Relaxed structures: Cmcm FeAl6(100) on Pna21 LiB3O5(100)

2 cells of FeAl6(100) on 3 of LiB3O5(100), with [001] along [01-1]; the film is strained by +3.5% and −0.9% in the plane and −0.3% along its normal. The learned potential PET-MAD placed the film on the substrate, for up to three pairs of terminations. DFT then relaxed up to 6 Å on each side of the interface, with the rest of the substrate held and the rest of the film rigid, and the same atoms of each slab alone.

The interface (96 Al, 90 B, 16 Fe, 30 Li and 150 O atoms), relaxed in r2SCAN+rVV10:
382
Lattice="5.168 7.3279 0 -10.336 7.3279 0 0 0 51.84" pbc="T T F"
O -6.546 5.808 6.811
O -1.378 5.808 6.811
O 3.79 5.808 6.811
Li -2.835 4.88 7.036
Li 2.333 4.88 7.036
Li -2.835 12.208 7.036
B -5.719 6.177 7.716
B -0.551 6.177 7.716
B -5.719 13.505 7.716
O -4.422 5.587 7.892
O 0.746 5.587 7.892
O -4.422 12.915 7.892
O -5.987 7.164 8.723
O -0.819 7.164 8.723
O 4.349 7.164 8.723
B -3.785 5.574 9.104
B 1.383 5.574 9.104
B -3.785 12.902 9.104
O -2.861 4.622 9.277
O 2.307 4.622 9.277
O -2.861 11.95 9.277
B -5.227 7.316 9.821
B -0.059 7.316 9.821
B 5.109 7.316 9.821
O -4.083 6.553 10.057
O 1.085 6.553 10.057
O -4.083 13.88 10.057
O -1.371 3.004 10.171
O -6.539 10.332 10.171
O -1.371 10.332 10.171
B -2.294 4.096 10.499
B 2.874 4.096 10.499
B -2.294 11.424 10.499
O -0.398 0.892 10.803
B -1.438 1.834 10.784
O -5.566 8.22 10.803
O -0.398 8.22 10.803
B -6.606 9.162 10.784
B -1.438 9.162 10.784
O -6.707 5.192 11.183
O -1.539 5.192 11.183
O 3.629 5.192 11.183
O -3.353 3.664 11.427
O 1.815 3.664 11.427
O -3.353 10.992 11.427
Li -7.874 6.777 11.509
Li -2.706 6.777 11.509
Li 2.462 6.777 11.509
O -7.682 8.769 11.578
O -2.514 8.769 11.578
O 2.654 8.769 11.578
B -3.362 2.467 12.035
B -8.53 9.795 12.035
B -3.362 9.795 12.035
B -5.915 4.878 12.241
B -0.747 4.878 12.241
B -5.915 12.206 12.241
O -5.018 5.87 12.656
O 0.15 5.87 12.656
O -5.018 13.198 12.656
Li -0.004 0.508 12.898
O -0.778 3.704 12.899
Li -5.172 7.836 12.898
Li -0.004 7.836 12.898
O -5.946 11.032 12.899
O -0.778 11.032 12.899
O 1.022 2.164 13.116
O -4.146 9.492 13.116
O 1.022 9.492 13.116
O -8.103 6.413 13.449
O -2.936 6.413 13.449
O 2.232 6.413 13.449
B -3.95 5.494 13.453
B 1.218 5.494 13.453
B -3.95 12.822 13.453
B 0.273 3.248 13.8
B -4.895 10.576 13.8
B 0.273 10.576 13.8
O -3.945 4.335 14.159
O 1.223 4.335 14.159
O -3.945 11.663 14.159
O -6.529 7.999 14.312
O -1.361 7.999 14.312
O 3.807 7.999 14.312
B -7.479 6.912 14.671
B -2.311 6.912 14.671
B 2.857 6.912 14.671
B -1.366 1.83 15.018
O -0.351 2.749 15.022
B -6.534 9.158 15.018
B -1.366 9.158 15.018
O -5.519 10.077 15.022
O -0.351 10.077 15.022
O -6.726 5.818 15.328
O -1.558 5.818 15.328
O 3.61 5.818 15.328
Li -2.592 4.154 15.605
Li 2.576 4.154 15.605
O -8.534 7.356 15.584
O -3.366 7.356 15.584
O 1.802 7.356 15.584
Li -2.592 11.482 15.605
O -2.439 2.197 15.823
O -7.607 9.524 15.823
O -2.439 9.524 15.823
B -8.509 8.539 16.232
B -3.341 8.539 16.232
B 1.827 8.539 16.232
B -5.925 6.116 16.39
B -0.757 6.116 16.39
B -5.925 13.444 16.39
O -5.023 5.131 16.799
O 0.145 5.131 16.799
O -5.023 12.459 16.799
Li -0.008 3.174 17.017
O -5.95 7.3 17.038
O -0.782 7.3 17.038
O 4.386 7.3 17.038
Li -5.176 10.502 17.017
Li -0.008 10.502 17.017
O 1.026 1.51 17.295
O -4.142 8.837 17.295
O 1.026 8.837 17.295
O -2.935 4.579 17.6
O 2.233 4.579 17.6
B -3.95 5.498 17.604
B 1.218 5.498 17.604
O -2.935 11.907 17.6
B -3.95 12.826 17.604
B 0.273 0.416 17.951
B -4.895 7.744 17.951
B 0.273 7.744 17.951
O -9.113 6.657 18.31
O -3.945 6.657 18.31
O 1.223 6.657 18.31
O -1.361 2.993 18.463
O -6.529 10.321 18.463
O -1.361 10.321 18.463
B -2.311 4.08 18.822
B 2.857 4.08 18.822
B -2.311 11.408 18.822
O -0.351 0.915 19.173
B -1.366 1.834 19.169
O -5.519 8.243 19.173
O -0.351 8.243 19.173
B -6.534 9.162 19.169
B -1.366 9.162 19.169
O -6.726 5.173 19.479
O -1.558 5.173 19.479
O 3.61 5.173 19.479
O -3.366 3.636 19.735
O 1.802 3.636 19.735
O -3.366 10.964 19.735
Li -7.76 6.838 19.756
Li -2.592 6.838 19.756
Li 2.576 6.838 19.756
O -7.607 8.795 19.974
O -2.439 8.795 19.974
O 2.729 8.795 19.974
B -3.341 2.453 20.383
B -8.509 9.78 20.383
B -3.341 9.78 20.383
B -5.925 4.875 20.541
B -0.757 4.875 20.541
B -5.925 12.203 20.541
O -5.023 5.861 20.95
O 0.145 5.861 20.95
O -5.023 13.188 20.95
Li -0.008 0.49 21.169
O -0.782 3.692 21.189
Li -5.176 7.818 21.169
Li -0.008 7.818 21.169
O -5.95 11.02 21.189
O -0.782 11.02 21.189
O 1.026 2.155 21.446
O -4.142 9.482 21.446
O 1.026 9.482 21.446
B -3.95 5.494 21.755
B 1.218 5.494 21.755
O -8.103 6.413 21.751
O -2.936 6.413 21.751
O 2.232 6.413 21.751
B -3.95 12.822 21.755
B 0.273 3.248 22.102
B -4.895 10.576 22.102
B 0.273 10.576 22.102
O -3.945 4.335 22.461
O 1.223 4.335 22.461
O -3.945 11.663 22.461
O -6.529 7.999 22.614
O -1.361 7.999 22.614
O 3.807 7.999 22.614
B -7.479 6.912 22.973
B -2.311 6.912 22.973
B 2.857 6.912 22.973
B -1.366 1.83 23.32
O -0.351 2.749 23.324
B -6.534 9.158 23.32
B -1.366 9.158 23.32
O -5.519 10.077 23.324
O -0.351 10.077 23.324
O -1.562 5.81 23.64
O 3.59 5.796 23.639
O -6.72 5.835 23.661
Li -2.576 4.168 23.845
Li -2.572 11.492 23.848
Li 2.559 4.156 23.87
O -8.539 7.364 23.875
O -3.361 7.36 23.891
O 1.803 7.362 23.872
O -2.436 2.206 24.117
O -7.601 9.521 24.136
O -2.44 9.522 24.123
B -8.513 8.534 24.54
B 1.836 8.537 24.524
B -3.341 8.536 24.551
B -0.768 6.106 24.716
B -5.949 13.415 24.712
B -5.942 6.138 24.751
O -5.074 5.118 25.193
O 0.074 5.078 25.189
O -5.093 12.396 25.177
Li -0.138 3.109 25.303
O -0.76 7.311 25.306
O 4.394 7.293 25.299
Li -5.354 10.408 25.341
Li -0.082 10.462 25.258
O -5.951 7.322 25.392
O 1.011 1.515 25.589
O -4.132 8.854 25.616
O 1.044 8.851 25.579
O -2.922 11.922 25.892
B -4.005 12.822 25.941
O 2.171 4.514 26.049
O -2.947 4.573 25.976
B -4 5.507 25.993
B 1.14 5.468 26.006
B 0.26 0.394 26.248
B 0.286 7.739 26.245
B -4.879 7.751 26.322
O -9.132 6.655 26.577
O -3.944 6.666 26.631
O 1.214 6.657 26.584
O -1.52 2.861 26.745
O -1.438 10.249 26.693
O -6.72 10.148 26.831
B -2.677 3.612 26.912
B -2.566 11.039 26.874
B 2.431 3.53 26.976
O -0.362 0.869 27.465
O -0.307 8.248 27.45
B -1.32 1.791 27.623
O -5.433 8.255 27.564
B -1.205 9.211 27.611
B -6.495 9.069 27.721
O -3.543 3.388 27.927
O 1.541 3.266 27.964
O -3.351 10.934 27.971
O -2.13 1.655 28.725
O -7.363 8.875 28.755
O -1.957 9.177 28.763
B -3.328 2.368 28.866
B -8.579 9.549 28.885
B -3.086 9.978 28.946
Li -0.636 0.567 29.65
O 0.843 1.879 29.79
O 0.94 9.4 29.788
Li -4.561 7.852 30.036
Li -0.701 8.221 30.001
O -3.89 9.75 29.971
Al -1.672 5.779 31.479
Al -4.243 13.394 31.53
Al -4.28 5.061 31.572
Al 0.992 6.399 31.605
Al -9.185 8.94 31.59
Al 1.071 9.482 31.599
Al -3.925 10.65 31.583
Al -6.516 9.442 31.754
Al -6.954 5.274 32.116
Al 3.615 6.338 32.4
Al 2.267 4.14 32.451
Al -1.63 1.618 32.621
Al -0.25 3.836 32.681
Al -5.398 7.28 32.745
Al -2.899 7.953 32.656
Al -1.349 10.087 32.713
Fe -2.659 3.784 32.903
Fe -7.79 7.475 32.923
Fe -0.509 7.834 32.881
Fe -5.711 11.476 32.927
Al -1.696 5.866 34.089
Al 1.107 9.372 34.145
Al -4.057 13.018 34.052
Al 0.783 1.253 34.221
Al -4.402 4.919 34.213
Al 1.096 6.52 34.227
Al -6.89 9.534 34.204
Al -4.076 10.138 34.196
Al -1.674 3.206 35.081
Al 1.091 3.873 35.136
Al -6.893 6.828 35.087
Al 3.466 7.697 35.118
Al -1.391 8.509 35.087
Al -1.695 11.348 35.121
Al -6.58 12.204 35.055
Al -4.072 7.55 35.165
Al -9.64 6.987 36.444
Fe -0.124 1.926 36.513
Al -4.467 3.336 36.467
Al -2.899 5.458 36.481
Fe -5.292 5.6 36.485
Al -0.355 5.932 36.452
Fe 2.05 5.894 36.483
Al 1.139 8.116 36.501
Al -8.073 9.105 36.523
Al -5.525 9.617 36.488
Fe -3.119 9.56 36.509
Al -4.032 11.773 36.474
Al -1.837 3.136 37.816
Al 0.956 3.9 37.768
Al -7.005 6.8 37.816
Al -4.212 7.564 37.768
Al 3.539 7.568 37.767
Al -1.419 8.335 37.815
Al -1.629 11.232 37.767
Al -6.587 11.999 37.815
Al 0.748 1.301 38.796
Al -4.42 4.965 38.796
Al -1.633 5.735 38.843
Al 1.161 6.503 38.794
Al -6.801 9.399 38.843
Al 0.955 9.395 38.844
Al -4.007 10.166 38.794
Al -4.213 13.059 38.844
Al -1.833 1.517 40.143
Al -0.32 3.685 40.14
Fe -2.711 3.755 40.142
Al 2.224 4.124 40.142
Al -7.001 5.181 40.143
Al 3.751 6.293 40.142
Al -5.488 7.349 40.14
Fe -7.879 7.418 40.142
Fe -0.55 7.711 40.142
Al -2.944 7.788 40.142
Al -1.418 9.957 40.142
Fe -5.718 11.375 40.142
Al 0.808 1.273 41.541
Al -4.36 4.937 41.541
Al -1.618 5.735 41.48
Al 1.12 6.549 41.537
Al -6.786 9.399 41.48
Al 0.952 9.407 41.475
Al -4.048 10.213 41.537
Al -4.216 13.071 41.475
Al -1.811 3.113 42.397
Al -6.979 6.777 42.397
Al -1.453 8.355 42.397
Al -6.621 12.019 42.397
Al 0.945 3.916 42.505
Al -4.223 7.58 42.505
Al 3.547 7.566 42.506
Al -1.621 11.229 42.506
Fe -0.097 1.913 43.721
Fe -5.265 5.577 43.721
Fe 2.015 5.909 43.726
Fe -3.153 9.573 43.726
Al -4.359 3.356 44.073
Al -2.877 5.449 44.059
Al -0.378 6.044 44.078
Al -9.527 7.02 44.073
Al 1.112 8.132 44.052
Al -8.045 9.113 44.059
Al -5.546 9.708 44.078
Al -4.056 11.796 44.052
Al -1.76 3.099 45.004
Al 0.969 3.915 45.041
Al -6.928 6.763 45.004
Al -4.199 7.578 45.041
Al -1.472 8.42 45.001
Al -6.64 12.084 45.001
Al 3.543 7.585 45.051
Al -1.625 11.249 45.051

The strained slab of Cmcm FeAl6(100) alone (96 Al and 16 Fe atoms), relaxed in r2SCAN+rVV10:
112
Lattice="5.168 7.3279 0 -10.336 7.3279 0 0 0 26.88" pbc="T T F"
Al -4.37 4.777 6.735
Al -1.714 5.785 6.747
Al 1.025 6.463 6.735
Al 1.078 9.303 6.742
Al -9.19 8.913 6.811
Al -6.378 9.393 6.786
Al -3.822 10.606 6.809
Al -4.305 13.42 6.784
Al 2.314 4.138 7.326
Al -6.982 5.229 7.348
Al -1.529 1.593 7.566
Al -2.925 8.081 7.559
Al -0.213 3.829 7.78
Al 3.577 6.329 7.784
Al -5.339 7.153 7.779
Al -1.26 10.066 7.776
Fe -2.616 3.718 8.018
Fe -7.742 7.426 8.02
Fe -0.565 7.758 8.014
Fe -5.706 11.475 8.018
Al -6.944 9.527 9.249
Al -1.745 5.852 9.272
Al 1.151 9.293 9.271
Al -4.003 12.935 9.252
Al 0.755 1.139 9.357
Al -4.398 4.84 9.356
Al 1.085 6.449 9.356
Al -4.112 10.089 9.356
Al -1.642 3.169 10.185
Al 1.13 3.807 10.234
Al -6.826 6.828 10.187
Al -4.033 7.467 10.245
Al 3.434 7.668 10.246
Al -1.405 8.498 10.182
Al -1.729 11.328 10.233
Al -6.574 12.145 10.186
Fe -0.144 1.857 11.625
Al -4.49 3.261 11.583
Al -2.921 5.376 11.624
Fe -5.315 5.521 11.62
Al -0.369 5.833 11.584
Fe 2.031 5.81 11.619
Al -9.656 6.916 11.583
Al 1.095 8.023 11.624
Al -8.095 9.039 11.62
Al -5.546 9.494 11.582
Fe -3.139 9.476 11.623
Al -4.073 11.681 11.62
Al -1.862 3.05 12.933
Al 0.93 3.814 12.885
Al -7.03 6.714 12.933
Al -4.238 7.478 12.885
Al 3.514 7.482 12.884
Al -1.445 8.249 12.932
Al -1.654 11.146 12.884
Al -6.613 11.913 12.932
Al 0.723 1.215 13.913
Al -4.445 4.879 13.913
Al 1.136 6.417 13.911
Al -4.032 10.081 13.911
Al -1.658 5.649 13.96
Al -6.826 9.313 13.96
Al 0.93 9.309 13.961
Al -4.238 12.973 13.961
Al -1.859 1.431 15.26
Al -0.345 3.599 15.257
Fe -2.736 3.668 15.259
Al 2.199 4.038 15.259
Al -7.027 5.095 15.26
Al 3.725 6.207 15.259
Fe -7.904 7.332 15.259
Al -5.513 7.263 15.257
Fe -0.575 7.625 15.259
Al -2.969 7.702 15.259
Al -1.443 9.871 15.259
Fe -5.743 11.289 15.259
Al -1.643 5.649 16.597
Al -6.811 9.312 16.597
Al 0.927 9.321 16.592
Al -4.241 12.985 16.592
Al 0.782 1.187 16.659
Al -4.386 4.851 16.659
Al 1.095 6.463 16.654
Al -4.073 10.127 16.654
Al -1.836 3.027 17.514
Al -7.004 6.691 17.514
Al -1.478 8.269 17.514
Al -6.646 11.933 17.514
Al 0.92 3.83 17.622
Al -4.248 7.494 17.622
Al 3.521 7.48 17.623
Al -1.646 11.143 17.623
Fe -0.123 1.827 18.838
Fe -5.291 5.491 18.838
Fe 1.989 5.823 18.843
Fe -3.179 9.487 18.843
Al -4.384 3.27 19.191
Al -2.902 5.363 19.176
Al -0.404 5.958 19.195
Al -9.553 6.934 19.191
Al 1.087 8.046 19.169
Al -8.07 9.027 19.176
Al -5.572 9.622 19.195
Al -4.081 11.71 19.169
Al -1.786 3.014 20.121
Al -6.954 6.677 20.121
Al -1.497 8.334 20.118
Al -6.665 11.998 20.118
Al 0.944 3.829 20.158
Al -4.224 7.492 20.158
Al 3.518 7.499 20.168
Al -1.65 11.163 20.168

The interface (96 Al, 90 B, 16 Fe, 30 Li and 150 O atoms), relaxed in r2SCAN+rVV10:
382
Lattice="5.168 7.3279 0 -10.336 7.3279 0 0 0 50.4" pbc="T T F"
O -6.656 8.09 7.181
O -1.488 8.09 7.181
O 3.68 8.09 7.181
B -1.754 2.059 7.648
B -6.922 9.387 7.648
B -1.754 9.387 7.648
B -7.367 7.091 7.754
B -2.199 7.091 7.754
B 2.969 7.091 7.754
O -0.913 3.017 7.871
O -6.081 10.345 7.871
O -0.913 10.345 7.871
O -6.753 5.865 8.015
O -1.585 5.865 8.015
O 3.583 5.865 8.015
O -3.106 2.289 8.084
O -8.274 9.616 8.084
O -3.106 9.616 8.084
O -8.626 7.278 8.272
O -3.458 7.278 8.272
O 1.71 7.278 8.272
Li -2.412 4.109 8.406
Li 2.755 4.109 8.406
Li -2.412 11.436 8.406
B -8.872 8.568 8.722
B -3.704 8.568 8.722
B 1.464 8.568 8.722
B -5.917 6.055 9.104
B -0.749 6.055 9.104
B -5.917 13.383 9.104
O -4.954 5.122 9.414
O 0.214 5.122 9.414
O -4.954 12.449 9.414
Li -0.104 3.164 9.537
Li -5.272 10.492 9.537
Li -0.104 10.492 9.537
O 0.797 1.462 9.875
O -6.074 7.159 9.852
O -0.906 7.159 9.852
O 4.262 7.159 9.852
O -4.37 8.789 9.875
O 0.798 8.789 9.875
O -2.909 4.604 10.313
O 2.259 4.604 10.313
B -3.934 5.503 10.282
B 1.234 5.503 10.282
O -2.909 11.932 10.313
B -3.934 12.831 10.282
B 0.185 0.371 10.656
B -4.983 7.699 10.656
B 0.185 7.699 10.656
O -9.148 6.656 10.994
O -3.98 6.656 10.994
O 1.188 6.656 10.994
O -1.386 2.988 11.156
O -6.554 10.316 11.156
O -1.386 10.316 11.156
B -2.313 4.081 11.536
B 2.855 4.081 11.536
B -2.313 11.409 11.536
O -0.362 0.922 11.885
B -1.377 1.84 11.872
O -5.53 8.25 11.885
O -0.362 8.25 11.885
B -6.545 9.168 11.872
B -1.377 9.168 11.872
O -6.726 5.173 12.189
O -1.558 5.173 12.189
O 3.61 5.173 12.189
O -3.366 3.636 12.445
O 1.802 3.636 12.445
O -3.366 10.964 12.445
Li -7.76 6.838 12.466
Li -2.592 6.838 12.466
Li 2.576 6.838 12.466
O -7.607 8.795 12.684
O -2.439 8.795 12.684
O 2.729 8.795 12.684
B -3.341 2.453 13.093
B -8.509 9.78 13.093
B -3.341 9.78 13.093
B -5.925 4.875 13.252
B -0.757 4.875 13.252
B -5.925 12.203 13.252
O -5.023 5.861 13.66
O 0.145 5.861 13.66
O -5.023 13.188 13.66
Li -0.008 0.49 13.879
O -0.782 3.692 13.9
Li -5.176 7.818 13.879
Li -0.008 7.818 13.879
O -5.95 11.02 13.9
O -0.782 11.02 13.9
O 1.026 2.155 14.156
O -4.142 9.482 14.156
O 1.026 9.482 14.156
B -3.95 5.494 14.465
B 1.218 5.494 14.465
O -8.103 6.413 14.461
O -2.936 6.413 14.461
O 2.232 6.413 14.461
B -3.95 12.822 14.465
B 0.273 3.248 14.813
B -4.895 10.576 14.813
B 0.273 10.576 14.813
O -3.945 4.335 15.172
O 1.223 4.335 15.172
O -3.945 11.663 15.172
O -6.529 7.999 15.324
O -1.361 7.999 15.324
O 3.807 7.999 15.324
B -7.479 6.912 15.683
B -2.311 6.912 15.683
B 2.857 6.912 15.683
B -1.366 1.83 16.03
O -0.351 2.749 16.035
B -6.534 9.158 16.03
B -1.366 9.158 16.03
O -5.519 10.077 16.035
O -0.351 10.077 16.035
O -6.726 5.818 16.34
O -1.558 5.818 16.34
O 3.61 5.818 16.34
Li -2.592 4.154 16.617
Li 2.576 4.154 16.617
O -8.534 7.356 16.596
O -3.366 7.356 16.596
O 1.802 7.356 16.596
Li -2.592 11.482 16.617
O -2.439 2.197 16.836
O -7.607 9.524 16.836
O -2.439 9.524 16.836
B -8.509 8.539 17.244
B -3.341 8.539 17.244
B 1.827 8.539 17.244
B -5.925 6.116 17.403
B -0.757 6.116 17.403
B -5.925 13.444 17.403
O -5.023 5.131 17.811
O 0.145 5.131 17.811
O -5.023 12.459 17.811
Li -0.008 3.174 18.03
Li -5.176 10.502 18.03
Li -0.008 10.502 18.03
O -5.95 7.3 18.051
O -0.782 7.3 18.051
O 4.386 7.3 18.051
O 1.026 1.51 18.307
O -4.142 8.837 18.307
O 1.026 8.837 18.307
O -2.935 4.579 18.612
O 2.233 4.579 18.612
B -3.95 5.498 18.616
B 1.218 5.498 18.616
O -2.935 11.907 18.612
B -3.95 12.826 18.616
B 0.273 0.416 18.964
B -4.895 7.744 18.964
B 0.273 7.744 18.964
O -9.113 6.657 19.323
O -3.945 6.657 19.323
O 1.223 6.657 19.323
O -1.361 2.993 19.475
O -6.529 10.321 19.475
O -1.361 10.321 19.475
B -2.311 4.08 19.834
B 2.857 4.08 19.834
B -2.311 11.408 19.834
O -0.351 0.915 20.186
B -1.366 1.834 20.181
O -5.519 8.243 20.186
O -0.351 8.243 20.186
B -6.534 9.162 20.181
B -1.366 9.162 20.181
O -6.726 5.173 20.491
O -1.558 5.173 20.491
O 3.61 5.173 20.491
O -3.366 3.636 20.747
O 1.802 3.636 20.747
O -3.366 10.964 20.747
Li -7.76 6.838 20.768
Li -2.592 6.838 20.768
Li 2.576 6.838 20.768
O -7.607 8.795 20.987
O -2.439 8.795 20.987
O 2.729 8.795 20.987
B -3.341 2.453 21.395
B -8.509 9.78 21.395
B -3.341 9.78 21.395
B -5.925 4.875 21.554
B -0.757 4.875 21.554
B -5.925 12.203 21.554
O -5.023 5.861 21.962
O 0.145 5.861 21.962
O -5.023 13.188 21.962
Li -0.008 0.49 22.181
O -0.782 3.692 22.202
Li -5.176 7.818 22.181
Li -0.008 7.818 22.181
O -5.95 11.02 22.202
O -0.782 11.02 22.202
O 1.029 9.473 22.45
O 1.031 2.147 22.452
O -4.143 9.478 22.458
B -3.952 5.479 22.765
B 1.212 5.487 22.784
O -8.089 6.348 22.822
O -2.926 6.391 22.765
O 2.226 6.403 22.803
B -3.973 12.803 22.801
B 0.268 3.227 23.113
B -4.93 10.552 23.12
B 0.274 10.556 23.111
O -3.935 4.314 23.456
O 1.213 4.32 23.476
O -3.989 11.639 23.501
O -6.524 7.908 23.718
O 3.834 7.923 23.722
O -1.364 7.957 23.684
B -2.374 6.929 24.002
B -7.49 6.841 24.074
B 2.845 6.866 24.055
O -0.368 2.739 24.299
O -5.613 10.057 24.296
O -0.365 10.064 24.296
B -1.281 1.754 24.435
B -6.529 9.06 24.439
B -1.328 9.127 24.385
Li -2.298 11.335 24.466
Li -2.286 3.988 24.551
Li -7.534 11.282 24.609
O -6.742 5.701 24.738
O 3.476 5.724 24.74
O -1.755 5.809 24.771
O -3.465 7.467 24.801
O 1.775 7.386 24.918
O -8.533 7.279 24.95
O -2.402 9.542 25.196
O -2.319 2.144 25.307
O -7.514 9.373 25.384
B -3.379 8.628 25.478
B 1.912 8.523 25.619
B -8.459 8.372 25.742
B -5.978 5.924 25.835
B -0.975 6.034 25.853
B -6.128 13.261 25.891
O -0.784 7.327 26.319
O -5.131 4.973 26.36
O -0.32 4.989 26.444
O -5.979 7.196 26.396
O 4.387 7.167 26.381
O -4.271 8.83 26.52
O -5.621 12.134 26.535
O 1.096 8.726 26.727
O -9.23 8.555 26.839
B 0.406 7.539 26.95
B -4.756 7.572 26.857
Li -5.486 10.269 27.03
B -4.141 5.327 27.27
B 0.668 5.209 27.392
B -10.078 7.429 27.394
O -3.909 6.698 27.46
B -4.551 12.342 27.468
O 1.031 6.543 27.645
O -4.061 13.581 27.605
O -3.357 4.46 27.915
Li 0.374 2.521 27.993
O 1.29 4.202 27.984
Li -3.574 2.598 28.138
O -4.141 11.201 28.075
Al -0.57 0.427 29.517
Al 1.81 4.18 29.75
Al -3.403 10.759 29.678
Al -3.217 4.824 29.777
Al -3.356 7.722 29.826
Al -0.769 11.385 29.829
Al 1.92 7.15 29.888
Al -8.207 8.709 29.94
Al -2.03 2.431 30.638
Al -7.289 6.192 30.576
Al -0.864 7.157 30.661
Al -5.718 8.267 30.81
Al 0.564 9.355 30.818
Al -6.133 10.824 30.781
Al -0.641 4.602 30.893
Fe -1.862 9.355 31.014
Al -4.633 13.001 30.957
Fe 0.322 2.409 31.112
Fe 3.301 5.681 31.088
Fe -4.88 6.017 31.075
Al 4.264 7.754 32.205
Al 1.867 3.945 32.323
Al -3.269 7.598 32.344
Al -0.929 11.433 32.335
Al -3.264 4.763 32.432
Al 1.562 6.752 32.448
Al -3.62 10.439 32.36
Al -8.458 8.389 32.471
Al -0.891 8.758 33.238
Al -0.632 3.037 33.265
Al -0.904 5.915 33.319
Al -5.786 6.736 33.253
Al 1.877 9.433 33.294
Al -6.065 9.577 33.328
Al -6.085 12.43 33.284
Al -3.274 13.09 33.325
Fe -2.334 4.111 34.68
Al -4.736 4.151 34.661
Al 1.5 5.231 34.669
Al -3.247 6.333 34.7
Al 3.066 7.388 34.653
Fe 0.672 7.503 34.672
Al -9.905 7.806 34.65
Fe -7.488 7.787 34.686
Al -3.673 8.893 34.655
Al -8.416 10.002 34.688
Al -2.117 11.011 34.684
Fe -4.501 11.155 34.672
Al -0.626 2.901 36
Al -0.836 5.797 35.953
Al -5.794 6.565 36
Al -1.043 8.693 36.002
Al -6.004 9.461 35.953
Al 1.749 9.457 35.954
Al -6.211 12.357 36.002
Al -3.419 13.121 35.954
Al 1.749 3.961 37.029
Al -3.214 4.732 36.98
Al 1.541 6.859 36.982
Al -3.419 7.625 37.029
Al 4.328 7.629 37.028
Al -8.382 8.396 36.98
Al -3.627 10.523 36.982
Al -0.84 11.293 37.028
Fe 0.243 2.277 38.328
Al -2.151 2.354 38.328
Al -0.624 4.523 38.327
Fe 3.25 5.648 38.327
Fe -4.925 5.941 38.328
Al -7.319 6.018 38.328
Al -1.04 7.075 38.328
Al -5.792 8.187 38.327
Al 0.474 9.242 38.325
Fe -1.918 9.312 38.327
Al -6.208 10.739 38.328
Al -4.694 12.906 38.325
Al 1.745 3.973 39.66
Al -3.255 4.779 39.723
Al 1.601 6.83 39.727
Al -3.423 7.637 39.66
Al 4.343 7.628 39.665
Al -8.423 8.443 39.723
Al -3.567 10.494 39.727
Al -0.825 11.292 39.665
Al -0.66 2.921 40.582
Al -5.828 6.585 40.582
Al -1.018 8.671 40.583
Al -6.186 12.335 40.583
Al -0.828 5.795 40.692
Al -5.996 9.459 40.692
Al 1.738 9.474 40.691
Al -3.43 13.138 40.691
Fe -2.36 4.139 41.911
Fe 0.696 7.471 41.906
Fe -7.528 7.803 41.911
Fe -4.472 11.135 41.906
Al -3.263 6.362 42.237
Al 3.084 7.343 42.244
Al -8.431 10.025 42.237
Al -2.084 11.007 42.244
Al 0.415 0.61 42.263
Al -4.753 4.274 42.263
Al 1.602 5.249 42.259
Al -3.566 8.913 42.259
Al -0.679 2.986 43.187
Al -0.831 5.814 43.237
Al -5.847 6.65 43.187
Al -0.967 8.657 43.189
Al -6 9.478 43.237
Al 1.762 9.472 43.227
Al -6.135 12.321 43.189
Al -3.406 13.136 43.227
